Relaxed structures: amorphous Ga34In33Zn33 oxide

A learned potential made each cell by melting and quenching, and DFT then relaxed it at 0 K.

A cell of the glass, with its volume free (Ga14In14O56Zn14), relaxed in r2SCAN+rVV10:
98
Lattice="10.6614 0 0 0 10.6614 0 0 0 10.6614" pbc="T T T"
O 0.579 1.401 0.134
In 9.814 10.183 0.119
Ga 0.07 5.327 0.304
Zn 7.922 3.842 0.446
O 1.823 5.885 0.353
O 9.918 3.648 0.485
In 8.011 7.122 0.648
Ga 5.048 3.291 0.745
O 3.383 8.675 0.66
O 3.218 0.785 0.797
Ga 4.63 7.441 1.231
O 0.414 9.069 1.345
O 8.983 1.016 1.375
O 6.718 2.95 1.577
Ga 2.622 4.675 1.614
O 9.695 6.132 1.588
O 6.056 10.628 1.647
In 2.133 10.059 1.868
Ga 7.314 1.226 2.124
In 10.555 2.339 2.12
O 8.352 8.464 2.188
O 4.078 3.61 2.28
O 3.65 6.223 2.368
O 6.817 5.796 2.536
O 1.397 3.855 2.742
O 5.474 8.077 2.705
In 10.345 7.815 2.947
O 1.316 1.054 3.055
Zn 8.531 4.962 3.07
Ga 7.194 7.51 3.35
O 9.246 3.282 3.534
O 3.16 9.301 3.53
In 5.248 9.99 3.567
In 5.022 4.997 3.664
O 4.717 1.335 3.781
In 2.908 2.281 3.793
O 7.51 0.857 3.942
O 1.389 6.866 3.924
Ga 3.135 7.486 3.858
O 8.812 6.643 4.132
Zn 1.515 4.969 4.407
O 10.417 9.377 4.385
Zn 8.648 10.039 4.471
O 6.952 8.85 4.584
Zn 0.896 0.157 4.811
O 6.378 3.931 4.823
O 3.284 4.065 4.902
O 4.391 6.663 4.998
In 6.12 1.841 5.243
In 9.304 3.176 5.632
O 2.324 1.19 5.686
O 0.212 4.586 5.719
Zn 9.596 6.276 5.769
O 10.272 1.283 6.004
O 5.414 10.467 5.96
Zn 6.569 4.864 6.436
O 3.045 8.804 6.446
Ga 6.69 9.212 6.365
O 8.441 9.678 6.618
O 7.764 1.961 6.723
O 8.425 4.905 6.695
Zn 3.719 3.712 6.804
Zn 1.314 8.383 6.859
O 4.95 2.27 7.021
O 0.012 7.107 7.035
In 4.285 7.177 7.024
In 3.66 0.213 7.098
Zn 1.141 2.006 7.141
Ga 9.014 0.602 7.229
Zn 0.663 5.056 7.599
O 6.235 7.904 7.556
O 5.348 5.332 7.753
O 2.542 4.751 7.859
O 10.591 3.201 8.12
O 2.435 1.413 8.401
In 6.472 2 8.498
Zn 8.729 4.7 8.567
O 9.605 0.59 8.944
Zn 10.22 7.689 8.854
O 1.139 8.833 8.915
O 4.058 9.796 8.894
O 3.613 6.926 9.032
Zn 6.975 8.891 9.086
O 6.68 0.068 9.218
O 10.259 5.755 9.243
O 8.116 2.966 9.355
Ga 5.782 6.005 9.447
Ga 2.827 8.568 9.543
Ga 9.964 2.319 9.634
Ga 2.975 5.149 9.602
O 8.769 8.5 9.862
O 5.023 2.165 9.995
O 7.523 5.5 10.007
Ga 2.33 1.777 10.178
In 4.988 0.048 10.55
O 5.977 7.579 10.523
O 2.561 3.551 10.631
O 4.695 5.023 10.598

A cell of the glass, with its volume free (Ga14In14O56Zn14), relaxed in r2SCAN+rVV10:
98
Lattice="10.707 0 0 0 10.707 0 0 0 10.707" pbc="T T T"
O 0.721 4.366 0.091
In 1.729 6.419 0.072
O 9.243 2.507 0.282
O 5.084 8.094 0.441
Ga 10.602 1.156 0.506
O 5.885 2.688 0.504
O 3.491 5.303 0.501
Ga 9.686 4.235 0.776
Zn 7.531 1.833 0.958
O 10.498 7.086 1.017
In 4.377 1.338 1.136
Zn 6.35 9.504 1.328
O 10.166 10.202 1.335
In 2.202 3.54 1.413
O 6.302 5.829 1.497
In 1.001 8.804 1.777
In 4.42 6.592 2.037
O 0.657 2.1 2.06
O 2.414 7.253 2.085
O 2.413 10.216 2.384
O 5.234 10.699 2.437
O 9.216 4.698 2.476
O 7.786 9.113 2.636
O 3.56 2.521 2.666
O 1.227 4.809 2.735
O 8.133 1.313 2.787
Ga 9.058 10.426 2.809
Zn 9.621 6.591 2.917
Zn 7.302 5.084 2.97
Ga 3.935 9.716 3.319
Zn 1.465 0.806 3.446
O 4.833 8.11 3.459
O 6.433 3.492 3.57
O 4.049 5.264 3.653
In 0.121 3.488 3.848
Ga 4.61 3.535 3.815
O 0.229 7.691 3.8
In 2.129 6.191 3.997
O 7.928 6.556 4.119
O 10.432 10.458 4.082
In 6.747 8.307 4.243
Ga 7.627 2.287 4.272
O 1.3 2.032 4.915
O 9.124 3.134 4.899
O 3.378 10.372 4.97
Ga 10.336 8.928 5.103
O 4.39 2.785 5.522
O 1.248 4.759 5.499
O 8.533 8.868 5.598
Zn 4.864 0.689 5.664
O 6.099 9.757 5.657
O 6.843 1.513 5.783
O 2.689 7.134 5.752
Zn 2.523 3.293 5.959
Zn 8.224 6.932 6.142
Zn 0.515 1.159 6.446
Zn 8.989 4.224 6.41
Ga 7.777 10.509 6.355
In 2.72 9.077 6.473
O 0.581 8.607 6.64
O 6.329 7.058 6.665
O 9.4 0.609 6.776
In 0.915 6.493 6.769
O 7.03 4.286 6.916
O 9.616 5.966 6.865
Ga 5.799 2.78 7.056
Zn 5.686 8.756 7.33
Ga 5.752 5.552 7.478
O 1.804 10.695 7.538
O 4.791 1.215 7.678
O 1.735 2.654 7.652
O 4.591 4.148 7.918
O 9.539 3.43 8.148
O 3.983 8.655 8.082
O 7.082 10.021 8.159
Zn 8.918 1.628 8.376
O 6.994 2.258 8.65
In 0.699 4.018 8.737
O 1.373 5.964 8.72
In 2.894 1.308 8.834
Zn 7.842 4.15 8.973
O 9.699 8.392 9.009
In 0.597 9.741 8.994
Ga 6.005 0.679 9.151
O 6.212 5.614 9.344
O 9.599 0.28 9.562
Ga 8.298 9.652 9.636
Zn 3.739 8.964 9.981
O 4.379 0.159 10.058
In 4.801 4.089 10.085
O 1.367 0.695 10.195
O 8.817 5.33 10.222
Ga 9.375 7.094 10.258
O 1.84 8.536 10.346
O 3.248 2.682 10.448
O 7.785 8.056 10.596
O 7.082 0.073 10.684
Ga 6.424 6.852 10.695

A cell of the glass, with its volume free (Ga15In13O56Zn14), relaxed in r2SCAN+rVV10:
98
Lattice="10.6847 0 0 0 10.6847 0 0 0 10.6847" pbc="T T T"
Ga 6.718 4.314 0.046
O 4.405 8.012 0.014
O 1.123 8.076 0.042
Zn 1.701 1.948 0.247
O 6.292 6.11 0.223
O 2.73 5.248 0.315
Zn 3.975 3.658 0.414
O 7.456 9.006 0.429
O 0.268 3.495 0.531
Zn 2.783 7.127 0.7
O 2.37 0.113 0.994
Ga 10.148 7.717 1.228
O 5.68 3.467 1.349
Ga 6.969 7.418 1.328
In 6.944 0.11 1.448
O 8.056 1.849 1.36
O 0.088 5.908 1.62
O 2.764 2.772 1.698
Zn 1.696 4.414 1.783
O 10.466 9.369 1.977
O 4.961 10.555 2.007
O 8.572 7.137 2.367
O 2.665 7.929 2.505
Zn 1.634 9.641 2.47
Zn 3.481 1.264 2.59
O 6.242 8.078 2.929
Zn 8.533 2.163 3.195
Ga 5.596 3.644 3.227
O 8.027 0.279 3.467
O 5.517 5.432 3.469
In 4.471 9.038 3.512
In 10.175 5.479 3.601
Zn 9.585 9.81 3.589
O 1.898 5.03 3.67
O 2.903 10.484 3.778
O 4.332 2.482 4.035
Ga 2.182 6.886 3.993
O 9.663 3.469 4.149
Ga 7.615 7.429 4.072
O 7.032 2.965 4.213
O 0.445 7.035 4.611
O 1.529 1.996 4.681
O 8.408 5.813 4.728
O 3.69 7.525 4.881
O 0.411 9.838 4.855
Ga 4.96 6.172 5.025
O 8.575 8.755 5.013
O 5.645 10.016 5.149
In 2.73 3.673 5.159
Ga 1.782 0.247 5.301
Ga 8.036 4.059 5.301
In 7.616 10.667 5.592
In 4.676 1.11 5.654
O 6.395 7.241 5.663
In 10.646 2.501 5.938
O 4.161 4.898 6.008
In 10.392 8.349 6.154
O 9.243 0.93 6.307
O 3.166 10.388 6.431
O 9.248 3.782 6.818
O 1.346 4.201 6.79
O 6.907 4.654 6.756
Zn 5.678 8.784 6.764
O 6.293 1.673 6.923
O 3.619 2.441 6.856
Ga 7.531 6.391 6.921
O 0.919 1.052 7.225
Zn 10.51 5.309 7.174
O 9.306 6.817 7.22
O 1.385 7.929 7.404
In 5.114 3.78 7.544
Ga 2.845 9.004 7.651
O 7.096 9.85 7.71
O 4.378 8.072 7.916
Ga 10.005 0.498 8.064
Zn 2.601 1.35 8.163
Zn 8.02 3.429 8.25
O 9.873 9.329 8.29
O 6.801 7.096 8.472
Ga 6.699 0.852 8.554
O 4.31 5.303 8.813
O 8.49 1.475 8.871
In 2.314 4.661 8.855
Zn 0.335 7.543 9.016
O 0.438 5.498 9.081
O 2.746 10.231 9.079
O 6.306 3.295 9.212
In 8.128 8.536 9.167
Ga 5.096 6.926 9.319
O 2.902 2.757 9.54
O 0.19 0.879 9.894
O 5.867 0.473 10.131
O 8.554 4.199 10.221
O 9.356 7.092 10.309
Zn 1.131 9.947 10.337
In 9.435 2.19 10.649
Ga 10.107 5.194 10.629
In 4.163 10.086 10.678

A cell of the glass, with its volume free (Ga15In15O59Zn14), relaxed in r2SCAN+rVV10:
103
Lattice="10.7925 0 0 0 10.7925 0 0 0 10.7925" pbc="T T T"
Zn 7.309 3.193 0
In 0.506 6.835 0.014
In 3.945 6.085 0.071
In 9.36 9.444 0.245
O 3.64 3.814 0.418
O 9.559 5.74 0.431
O 10.03 0.583 0.528
In 1.935 2.492 0.596
O 6.126 1.811 0.778
O 7.483 10.076 0.924
O 1.861 5.683 1.008
In 5.965 8.594 1.073
Ga 3.648 10.75 1.195
Ga 10.079 4.186 1.271
O 8.648 2.994 1.485
O 2.617 9.169 1.51
O 7.383 7.116 1.643
O 10.394 8.238 1.679
O 4.477 7.09 1.882
O 0.606 3.128 2.035
Ga 6.729 0.616 2.123
O 3.259 1.542 2.062
In 4.754 2.99 2.116
O 6.007 4.642 2.085
In 9.979 1.447 2.419
O 5.191 10.127 2.382
Zn 0.985 9.233 2.637
Ga 1.977 5.424 2.781
In 9.098 7.03 2.773
Zn 7.698 4.243 2.854
O 9.564 5.047 3.029
O 0.666 0.184 3.21
Ga 3.423 8.169 3.157
Ga 5.253 5.896 3.321
O 8.205 0.509 3.352
O 3.618 4.67 3.395
O 5.791 1.726 3.511
O 1.722 7.241 3.468
In 4.727 0.127 4.321
O 1.181 4.682 4.279
O 3.042 9.641 4.292
O 4.508 7.248 4.387
O 10.214 2.043 4.524
O 8.003 3.384 4.554
O 6.638 5.567 4.583
O 8.777 7.885 4.556
Zn 8.128 9.611 4.592
Ga 1.073 1.117 4.757
Ga 8.263 1.586 4.98
Ga 2.878 4.07 5.13
In 10.013 4.062 5.066
O 6.285 9.69 5.206
O 2.474 2.224 5.254
In 0.997 6.554 5.392
Ga 6.449 3.897 5.611
Zn 8.074 6.436 5.845
Zn 5.589 7.927 5.82
O 4.612 3.732 5.861
O 8.715 0.101 6.016
O 9.943 5.908 6.035
O 0.987 10.723 6.175
O 6.918 1.986 6.318
O 4.333 0.206 6.399
In 2.736 9.477 6.43
O 2.156 5.08 6.614
Zn 6.437 0.155 6.798
O 1.462 7.877 6.837
In 3.959 2.112 6.999
O 10.014 3.229 7.083
O 7.255 4.635 7.106
Ga 10.164 10.534 7.059
O 6.915 7.295 7.226
O 4.155 7.978 7.159
O 9.475 8.869 7.518
Zn 8.131 3.028 7.74
Zn 2.865 6.52 7.896
In 0.771 4.066 8.148
Zn 10.782 7.629 8.093
Ga 7.808 8.54 8.247
Zn 6.142 5.639 8.344
O 2.427 2.703 8.42
O 2.754 10.009 8.514
O 6.593 9.954 8.476
O 10.662 0.64 8.579
Zn 1.803 0.89 8.719
O 5.198 2.028 8.695
O 4.247 5.343 8.869
O 0.766 6.025 8.875
In 4.686 8.838 8.949
O 8.088 1.991 9.38
Zn 4.23 3.461 9.412
Zn 6.145 0.74 9.829
Ga 9.839 1.685 9.843
O 2.927 7.679 9.857
O 8.486 7.877 9.85
O 0.34 8.749 9.939
O 7.056 4.889 9.982
O 5.768 7.351 10.142
O 0.164 3.178 10.163
Ga 2.079 9.363 10.201
O 4.81 10.116 10.617
O 2.153 0.473 10.705
Ga 7.733 6.386 10.743

A cell of the glass, with its volume free (Ga14In14O56Zn14), relaxed in r2SCAN+rVV10:
98
Lattice="10.7928 0 0 0 10.7928 0 0 0 10.7928" pbc="T T T"
O 4.927 0.942 0.116
O 2.42 4.235 0.189
Ga 9.191 2.053 0.375
Zn 8.963 5.802 0.394
Ga 4.456 9.901 0.446
O 7.984 0.618 0.5
O 7.03 5.603 0.473
O 5.001 3.99 0.577
In 1.411 0.307 0.733
In 9.891 8.891 0.785
Zn 2.347 7.624 0.902
O 4.156 6.825 1.166
O 2.866 9.518 1.252
O 8.377 3.389 1.425
Ga 3.622 5.044 1.397
O 10.664 1.696 1.495
O 2.81 1.74 1.726
O 9.617 6.946 1.89
Zn 7.062 10.047 1.892
In 6.488 4.13 2.071
O 0.487 9.844 2.183
O 5.241 10.325 2.337
O 6.713 7.889 2.508
O 8.752 9.547 2.595
Ga 4.295 1.129 2.665
O 1.755 7.283 2.7
In 1.292 2.789 2.835
O 2.544 4.51 2.779
Ga 5.101 7.11 2.756
Zn 10.032 0.3 3.086
O 5.58 2.371 3.126
O 10.572 4.205 3.145
Ga 8.988 3.357 3.201
O 5.151 5.319 3.192
Ga 8.397 7.758 3.173
In 2.146 9.197 3.395
In 0.158 6.258 3.474
O 8.641 1.675 3.923
O 3.37 0.136 4.043
O 7.661 4.389 4.034
O 4.172 8.045 4.137
O 0.46 1.41 4.218
Zn 5.062 9.787 4.353
Ga 2.658 4.885 4.551
O 9.269 7.044 4.597
In 6.645 1.785 4.837
Zn 5.924 4.856 5.042
O 1.118 9.661 5.106
O 2.409 3.126 5.159
O 1.148 5.691 5.201
O 6.49 10.547 5.219
In 2.043 0.882 5.606
Zn 8.829 5.476 5.638
O 3.961 5.351 5.74
In 9.724 1.759 5.847
O 6.204 6.694 5.805
Ga 4.385 7.144 5.809
O 5.698 3.227 6.181
O 9.658 3.885 6.404
Zn 0.791 4.071 6.405
O 7.793 1.742 6.647
Ga 0.142 9.283 6.582
O 3.651 1.279 6.908
Zn 7.549 10.436 6.925
O 9.584 10.514 6.881
O 0.677 1.901 6.968
In 3.67 3.4 6.966
O 3.801 8.207 7.127
O 8.466 6.049 7.484
Ga 6.894 6.946 7.508
O 0.288 7.723 7.532
O 1.506 10.159 7.713
Ga 6.442 2.466 7.827
O 2.042 4.419 7.829
O 6.939 8.769 7.775
Zn 5.184 9.132 8.25
Zn 3.171 0.34 8.439
O 6.272 0.641 8.401
Zn 9.123 3.979 8.375
In 2.16 8.288 8.442
Zn 9.679 7.073 8.649
In 0.139 0.778 8.658
O 4.791 3.36 8.794
O 7.322 3.598 9.02
O 5.862 6.417 8.992
O 9.751 2.302 9.445
O 3.75 9.537 9.446
In 1.287 5.101 9.561
O 10.044 5.245 9.659
O 2.082 1.318 9.769
Ga 6.025 4.708 9.787
O 1.651 7.107 10.032
Ga 6.587 0.393 10.155
O 8.756 7.754 10.229
O 0.048 10.131 10.214
In 3.634 2.568 10.449
Zn 6.778 7.482 10.5
O 6.205 9.348 10.766
